Relaxed crystal structures

Fe2Sc2OF10 (Fmmm), relaxed in r2SCAN+U:
{"group": "Fmmm", "cell": {"a": 8.003, "b": 7.903, "c": 15.094}, "sites": [["Fe", "8g", 0.2188, 0, 0], ["Sc", "8d", 0.25, 0, 0.25], ["O", "4a", 0, 0, 0], ["F", "8e", 0.25, 0.25, 0], ["F", "8f", 0.25, 0.25, 0.25], ["F", "8i", 0, 0, 0.2246], ["F", "16n", 0.304, 0, 0.1192]]}

Fe2OF4 (P21/c), relaxed in r2SCAN+U:
{"group": "P2_1/n", "cell": {"a": 4.705, "b": 4.711, "c": 14.966, "beta": 91.03}, "sites": [["Fe", "4e", 0.4884, 0.4855, 0.1015], ["Fe", "4e", 0.0393, 0.0196, 0.197], ["O", "4e", 0.305, 0.315, 0.2007], ["F", "4e", 0.3125, 0.3188, -0.0032], ["F", "4e", 0.7918, 0.2085, 0.1109], ["F", "4e", 0.2171, 0.7996, 0.1059], ["F", "4e", 0.7032, 0.7068, 0.1997]]}

Fe3O2F5 (P21/c), relaxed in r2SCAN+U:
{"group": "P2_1/n", "cell": {"a": 4.68, "b": 4.707, "c": 21.07, "beta": 90.84}, "sites": [["Fe", "4e", 0.4857, 0.485, 0.072], ["Fe", "4e", 0.0334, 0.0167, 0.1408], ["Fe", "4e", 0.4532, 0.5127, 0.2149], ["O", "4e", 0.2992, 0.3139, 0.1423], ["O", "4e", 0.1949, 0.8186, 0.2133], ["F", "4e", 0.3103, 0.32, -0.0026], ["F", "4e", 0.7872, 0.2058, 0.0791], ["F", "4e", 0.2156, 0.7997, 0.0756], ["F", "4e", 0.7026, 0.7046, 0.1429], ["F", "4e", 0.7998, 0.2096, 0.2148]]}

Fe3O2F5 (P21/c), relaxed in r2SCAN+U:
{"group": "P2_1/n", "cell": {"a": 4.68, "b": 4.688, "c": 21.564, "beta": 91.89}, "sites": [["Fe", "4e", 0.4708, 0.5414, 0.0685], ["Fe", "4e", 0.0173, -0.0017, 0.1354], ["Fe", "4e", 0.4632, 0.5551, 0.2202], ["O", "4e", 0.2036, 0.8062, 0.0787], ["O", "4e", 0.1909, 0.8461, 0.2135], ["F", "4e", 0.3125, 0.3127, 0.0001], ["F", "4e", 0.7657, 0.2442, 0.0871], ["F", "4e", 0.2924, 0.3334, 0.1473], ["F", "4e", 0.6878, 0.7258, 0.1476], ["F", "4e", 0.7907, 0.2488, 0.2164]]}

Fe2ScO2F5 (P21/c), relaxed in r2SCAN+U:
{"group": "P2_1/n", "cell": {"a": 4.702, "b": 4.736, "c": 21.885, "beta": 90.77}, "sites": [["Sc", "4e", 0.4911, 0.487, 0.0731], ["Fe", "4e", 0.0337, 0.0148, 0.1467], ["Fe", "4e", 0.4499, 0.5047, 0.2153], ["O", "4e", 0.2983, 0.3104, 0.1468], ["O", "4e", 0.1961, 0.8127, 0.2149], ["F", "4e", 0.3069, 0.3186, -0.0014], ["F", "4e", 0.7935, 0.1945, 0.0838], ["F", "4e", 0.2082, 0.8044, 0.081], ["F", "4e", 0.704, 0.7018, 0.1463], ["F", "4e", 0.8001, 0.2024, 0.2163]]}

Fe2NF3 (P21/c), relaxed in r2SCAN+U:
{"group": "P2_1/c", "cell": {"a": 6.172, "b": 5.008, "c": 9.799, "beta": 89.61}, "sites": [["Fe", "4e", 0.111, -0.0696, 0.843], ["Fe", "4e", 0.645, -0.0114, 0.8571], ["N", "4e", 0.1256, 0.8515, 0.2298], ["F", "4e", 0.6197, 0.8427, 0.2317], ["F", "4e", 0.1333, 0.1985, 0.0216], ["F", "4e", 0.6171, 0.1935, 0.0373]]}

FeOF (Pnma), relaxed in r2SCAN+U:
{"group": "Pbnm", "cell": {"a": 4.959, "b": 9.581, "c": 3.038}, "sites": [["Fe", "4c", 0.9796, 0.8428, 0.25], ["O", "4c", 0.8265, 0.2282, 0.25], ["F", "4c", 0.1926, 0.032, 0.25]]}

Fe3O2F5 (P21/c), relaxed in HSE06:
{"group": "P2_1/n", "cell": {"a": 4.706, "b": 4.729, "c": 21.01, "beta": 90.86}, "sites": [["Fe", "4e", 0.4869, 0.4856, 0.0726], ["Fe", "4e", 0.0373, 0.0206, 0.1412], ["Fe", "4e", 0.4493, 0.5168, 0.215], ["O", "4e", 0.3006, 0.315, 0.1427], ["O", "4e", 0.1942, 0.8205, 0.2135], ["F", "4e", 0.3142, 0.3228, -0.0022], ["F", "4e", 0.7872, 0.2081, 0.0805], ["F", "4e", 0.217, 0.7988, 0.077], ["F", "4e", 0.7005, 0.7035, 0.1432], ["F", "4e", 0.8037, 0.2077, 0.2152]]}
